Relaxed surfaces of Ba2YCu3O7 (Pmmm)

Miller indices refer to the conventional cell with roughly a = 3.8 Å, b = 3.9 Å, c = 11.6 Å. A slab's termination, or an adsorbate's site, needn't be the most stable one. Unless it was free, the lattice is the bulk crystal's, which may come from another functional.

A (001) slab with H added as an adsorbate (4 Ba, 6 Cu, 1 H, 14 O and 2 Y atoms), relaxed in RPBE with the first 14 atoms held:
27
Lattice="5.5289 0 0 -0.1385 5.5272 0 0 0 25.7283" pbc="T T F"
Ba 0 0 6.846
O 2.764 0 6.836
O -0.069 2.764 6.836
Ba 2.695 2.764 6.846
Cu 2.764 0 8.804
O 1.348 1.382 8.758
Cu -0.069 2.764 8.804
O 4.043 4.145 8.758
O 2.764 0 10.709
O -0.069 2.764 10.709
Ba 0 0 10.981
Ba 2.695 2.764 10.981
Cu 2.764 0 13.107
Cu -0.069 2.764 13.107
O 4.083 1.411 13.299
O 1.309 4.117 13.299
O 1.325 1.358 13.36
O 4.057 4.16 13.6
Y 0.058 0.06 14.806
Y 2.641 2.708 14.818
O 4.102 1.266 16.129
O 1.163 4.133 16.129
O 1.36 1.395 16.223
Cu 5.453 2.664 16.544
Cu 2.527 5.518 16.544
O 3.824 3.921 16.77
H 3.328 3.412 17.437

A (001) slab with H added as an adsorbate (4 Ba, 6 Cu, 1 H, 14 O and 2 Y atoms), relaxed in RPBE with the first 14 atoms held:
27
Lattice="5.5289 0 0 -0.1385 5.5272 0 0 0 25.7283" pbc="T T F"
Ba 0 0 6.846
O 2.764 0 6.836
O -0.069 2.764 6.836
Ba 2.695 2.764 6.846
Cu 2.764 0 8.804
O 1.348 1.382 8.758
Cu -0.069 2.764 8.804
O 4.043 4.145 8.758
O 2.764 0 10.709
O -0.069 2.764 10.709
Ba 0 0 10.981
Ba 2.695 2.764 10.981
Cu 2.764 0 13.107
Cu -0.069 2.764 13.107
O 4.112 1.382 13.288
O 1.278 4.145 13.288
O 1.348 1.382 13.372
O 4.043 4.145 13.586
Y 0.045 0.046 14.828
Y 2.65 2.717 14.828
O 4.112 1.382 16.108
O 1.278 4.145 16.108
O 1.348 1.382 16.21
Cu 2.708 0.055 16.477
Cu -0.013 2.709 16.477
O 4.043 4.145 16.634
H 4.043 4.145 17.607

A (001) slab (4 Ba, 6 Cu, 14 O and 2 Y atoms), relaxed in RPBE with the first 14 atoms held:
26
Lattice="5.5289 0 0 -0.1385 5.5272 0 0 0 25.7283" pbc="T T F"
Ba 0 0 6.846
O 2.764 0 6.836
O -0.069 2.764 6.836
Ba 2.695 2.764 6.846
Cu 2.764 0 8.804
O 1.348 1.382 8.758
Cu -0.069 2.764 8.804
O 4.043 4.145 8.758
O 2.764 0 10.709
O -0.069 2.764 10.709
Ba 0 0 10.981
Ba 2.695 2.764 10.981
Cu 2.764 0 13.107
Cu -0.069 2.764 13.107
O 1.338 1.372 13.355
O 4.101 1.392 13.369
O 1.289 4.135 13.369
O 4.052 4.154 13.358
Y 2.693 2.761 14.914
Y 5.388 5.524 14.915
O 1.347 1.381 16.23
O 4.11 1.375 16.184
O 1.272 4.143 16.184
O 4.037 4.139 16.23
Cu 5.456 2.759 16.564
Cu 2.622 5.524 16.564

A (001) slab with OH added as an adsorbate (4 Ba, 6 Cu, 1 H, 15 O and 2 Y atoms), relaxed in RPBE with the first 18 atoms held:
28
Lattice="5.5289 0 0 -0.1385 5.5272 0 0 0 25.7283" pbc="T T F"
Cu 2.764 0 6.627
Cu -0.069 2.764 6.627
O 1.348 1.382 6.967
O 4.112 1.382 7.002
O 1.278 4.145 7.002
O 4.043 4.145 6.967
Y 0 0 8.282
Y 2.695 2.764 8.282
O 1.348 1.382 9.835
O 4.112 1.382 9.811
O 1.278 4.145 9.811
O 4.043 4.145 9.835
Cu 2.764 0 10.121
Cu -0.069 2.764 10.121
Ba 0 0 12.247
Ba 2.695 2.764 12.247
O 2.764 0 12.519
O -0.069 2.764 12.519
O 4.04 4.143 14.176
Cu 5.431 2.793 14.414
Cu 2.656 5.5 14.415
O 1.347 1.38 14.606
O 5.366 2.863 16.262
O 2.727 5.437 16.265
Ba 0.087 0.089 16.738
Ba 2.616 2.681 16.734
O 1.339 1.401 18.631
H 1.366 1.375 19.597

A (001) slab with OH added as an adsorbate (4 Ba, 6 Cu, 1 H, 15 O and 2 Y atoms), relaxed in RPBE with the first 18 atoms held:
28
Lattice="5.5289 0 0 -0.1385 5.5272 0 0 0 25.7283" pbc="T T F"
Cu 2.764 0 6.627
Cu -0.069 2.764 6.627
O 1.348 1.382 6.967
O 4.112 1.382 7.002
O 1.278 4.145 7.002
O 4.043 4.145 6.967
Y 0 0 8.282
Y 2.695 2.764 8.282
O 1.348 1.382 9.835
O 4.112 1.382 9.811
O 1.278 4.145 9.811
O 4.043 4.145 9.835
Cu 2.764 0 10.121
Cu -0.069 2.764 10.121
Ba 0 0 12.247
Ba 2.695 2.764 12.247
O 2.764 0 12.519
O -0.069 2.764 12.519
Cu 2.765 0.001 14.406
O 1.445 1.481 14.436
Cu 5.459 2.763 14.406
O 3.946 4.046 14.436
O 2.766 0.002 16.27
O 5.458 2.762 16.27
Ba 2.693 2.765 16.576
Ba -0.137 5.525 16.712
O -0.096 5.486 19.086
H -0.087 5.477 20.054

A (001) slab (4 Ba, 6 Cu, 14 O and 2 Y atoms), relaxed in RPBE with the first 18 atoms held:
26
Lattice="5.5289 0 0 -0.1385 5.5272 0 0 0 25.7283" pbc="T T F"
Cu 2.764 0 6.627
Cu -0.069 2.764 6.627
O 1.348 1.382 6.967
O 4.112 1.382 7.002
O 1.278 4.145 7.002
O 4.043 4.145 6.967
Y 0 0 8.282
Y 2.695 2.764 8.282
O 1.348 1.382 9.835
O 4.112 1.382 9.811
O 1.278 4.145 9.811
O 4.043 4.145 9.835
Cu 2.764 0 10.121
Cu -0.069 2.764 10.121
Ba 0 0 12.247
Ba 2.695 2.764 12.247
O 2.764 0 12.519
O -0.069 2.764 12.519
Cu 2.765 0 14.425
Cu -0.069 2.764 14.425
O 1.348 1.382 14.47
O 4.043 4.145 14.47
Ba 0 0 16.383
O 2.765 0 16.394
O -0.069 2.764 16.394
Ba 2.695 2.764 16.383

A (001) slab with N added as an adsorbate (4 Ba, 6 Cu, 1 N, 14 O and 2 Y atoms), relaxed in RPBE with the first 18 atoms held:
27
Lattice="5.5289 0 0 -0.1385 5.5272 0 0 0 25.7283" pbc="T T F"
Cu 2.764 0 6.627
Cu -0.069 2.764 6.627
O 1.348 1.382 6.967
O 4.112 1.382 7.002
O 1.278 4.145 7.002
O 4.043 4.145 6.967
Y 0 0 8.282
Y 2.695 2.764 8.282
O 1.348 1.382 9.835
O 4.112 1.382 9.811
O 1.278 4.145 9.811
O 4.043 4.145 9.835
Cu 2.764 0 10.121
Cu -0.069 2.764 10.121
Ba 0 0 12.247
Ba 2.695 2.764 12.247
O 2.764 0 12.519
O -0.069 2.764 12.519
Cu 2.764 0.002 14.407
Cu 5.45 2.775 14.497
O 1.443 1.289 14.746
O 3.951 4.243 14.705
O 5.448 2.779 16.449
Ba 0.024 0.006 16.574
Ba 2.695 2.746 16.571
O 2.743 5.418 17.572
N 2.198 0.565 18.41

A (001) slab with N added as an adsorbate (4 Ba, 6 Cu, 1 N, 14 O and 2 Y atoms), relaxed in RPBE with the first 14 atoms held:
27
Lattice="5.5289 0 0 -0.1385 5.5272 0 0 0 25.7283" pbc="T T F"
Ba 0 0 6.846
O 2.764 0 6.836
O -0.069 2.764 6.836
Ba 2.695 2.764 6.846
Cu 2.764 0 8.804
O 1.348 1.382 8.758
Cu -0.069 2.764 8.804
O 4.043 4.145 8.758
O 2.764 0 10.709
O -0.069 2.764 10.709
Ba 0 0 10.981
Ba 2.695 2.764 10.981
Cu 2.764 0 13.107
Cu -0.069 2.764 13.107
O 1.347 1.38 13.299
O 4.109 1.386 13.312
O 1.279 4.145 13.323
O 4.039 4.152 13.732
Y 0.096 0.091 14.773
Y 2.616 2.658 14.769
O 1.367 1.369 16.127
O 4.11 1.399 16.179
O 1.255 4.155 16.195
Cu -0.001 2.698 16.597
Cu 2.605 0.134 16.899
O 4.081 3.942 18.341
N 3.321 4.845 18.277

A (001) slab with O added as an adsorbate (4 Ba, 6 Cu, 15 O and 2 Y atoms), relaxed in RPBE with the first 18 atoms held:
27
Lattice="5.5289 0 0 -0.1385 5.5272 0 0 0 25.7283" pbc="T T F"
Cu 2.764 0 6.627
Cu -0.069 2.764 6.627
O 1.348 1.382 6.967
O 4.112 1.382 7.002
O 1.278 4.145 7.002
O 4.043 4.145 6.967
Y 0 0 8.282
Y 2.695 2.764 8.282
O 1.348 1.382 9.835
O 4.112 1.382 9.811
O 1.278 4.145 9.811
O 4.043 4.145 9.835
Cu 2.764 0 10.121
Cu -0.069 2.764 10.121
Ba 0 0 12.247
Ba 2.695 2.764 12.247
O 2.764 0 12.519
O -0.069 2.764 12.519
Cu 2.758 0.006 14.441
Cu 5.453 2.77 14.386
O 1.327 1.402 14.48
O 4.062 4.127 14.563
O 2.753 0.011 16.36
O 0.127 2.572 16.46
Ba 2.76 2.751 16.549
Ba -0.124 5.462 16.549
O 5.093 3.121 17.733

A (001) slab with O added as an adsorbate (4 Ba, 6 Cu, 15 O and 2 Y atoms), relaxed in RPBE with the first 14 atoms held:
27
Lattice="5.5289 0 0 -0.1385 5.5272 0 0 0 25.7283" pbc="T T F"
Ba 0 0 6.846
O 2.764 0 6.836
O -0.069 2.764 6.836
Ba 2.695 2.764 6.846
Cu 2.764 0 8.804
O 1.348 1.382 8.758
Cu -0.069 2.764 8.804
O 4.043 4.145 8.758
O 2.764 0 10.709
O -0.069 2.764 10.709
Ba 0 0 10.981
Ba 2.695 2.764 10.981
Cu 2.764 0 13.107
Cu -0.069 2.764 13.107
O 1.349 1.381 13.358
O 4.111 1.385 13.364
O 1.276 4.147 13.364
O 4.042 4.146 13.494
Y 0.032 0.03 14.843
Y 2.666 2.731 14.843
O 1.328 1.401 16.177
O 4.094 1.371 16.192
O 1.288 4.164 16.192
O 4.18 4.011 16.322
Cu -0.001 2.697 16.528
Cu 2.587 0.173 16.86
O 3.679 4.501 17.562

A (001) slab with CO added as an adsorbate (4 Ba, 1 C, 6 Cu, 15 O and 2 Y atoms), relaxed in RPBE with the first 14 atoms held:
28
Lattice="5.5289 0 0 -0.1385 5.5272 0 0 0 25.7283" pbc="T T F"
Ba 0 0 6.846
O 2.764 0 6.836
O -0.069 2.764 6.836
Ba 2.695 2.764 6.846
Cu 2.764 0 8.804
O 1.348 1.382 8.758
Cu -0.069 2.764 8.804
O 4.043 4.145 8.758
O 2.764 0 10.709
O -0.069 2.764 10.709
Ba 0 0 10.981
Ba 2.695 2.764 10.981
Cu 2.764 0 13.107
Cu -0.069 2.764 13.107
O 1.348 1.379 13.349
O 4.111 1.383 13.382
O 1.279 4.145 13.376
O 4.042 4.148 13.352
Y 2.695 2.763 14.928
Y -0.138 5.526 14.927
O 1.31 1.419 16.218
O 4.126 1.395 16.191
O 1.266 4.133 16.182
O 4.084 4.105 16.222
Cu -0.067 2.763 16.501
Cu 2.762 0.001 16.821
C 3.059 0.064 18.834
O 3.66 0.22 19.795

A (001) slab with CO added as an adsorbate (4 Ba, 1 C, 6 Cu, 15 O and 2 Y atoms), relaxed in RPBE with the first 18 atoms held:
28
Lattice="5.5289 0 0 -0.1385 5.5272 0 0 0 25.7283" pbc="T T F"
Cu 2.764 0 6.627
Cu -0.069 2.764 6.627
O 1.348 1.382 6.967
O 4.112 1.382 7.002
O 1.278 4.145 7.002
O 4.043 4.145 6.967
Y 0 0 8.282
Y 2.695 2.764 8.282
O 1.348 1.382 9.835
O 4.112 1.382 9.811
O 1.278 4.145 9.811
O 4.043 4.145 9.835
Cu 2.764 0 10.121
Cu -0.069 2.764 10.121
Ba 0 0 12.247
Ba 2.695 2.764 12.247
O 2.764 0 12.519
O -0.069 2.764 12.519
Cu 2.764 0 14.423
Cu -0.069 2.764 14.423
O 1.349 1.383 14.47
O 4.042 4.144 14.47
Ba 0 0 16.41
O 2.764 0 16.383
O -0.069 2.764 16.383
Ba 2.695 2.764 16.386
C 0 0 20.097
O 0 0 21.24

A (001) slab with CO added as an adsorbate (4 Ba, 1 C, 6 Cu, 15 O and 2 Y atoms), relaxed in RPBE with the first 14 atoms held:
28
Lattice="5.5289 0 0 -0.1385 5.5272 0 0 0 25.7283" pbc="T T F"
Ba 0 0 6.846
O 2.764 0 6.836
O -0.069 2.764 6.836
Ba 2.695 2.764 6.846
Cu 2.764 0 8.804
O 1.348 1.382 8.758
Cu -0.069 2.764 8.804
O 4.043 4.145 8.758
O 2.764 0 10.709
O -0.069 2.764 10.709
Ba 0 0 10.981
Ba 2.695 2.764 10.981
Cu 2.764 0 13.107
Cu -0.069 2.764 13.107
O 1.345 1.384 13.319
O 4.111 1.38 13.373
O 1.28 4.147 13.373
O 4.045 4.143 13.57
Y 0.053 0.043 14.791
Y 2.654 2.71 14.791
O 1.398 1.333 16.09
O 4.143 1.433 16.229
O 1.228 4.112 16.229
Cu 2.662 0.099 16.624
O 3.885 4.299 16.67
Cu 0.14 2.559 16.827
C 4.449 3.746 17.688
O 4.376 3.813 18.885
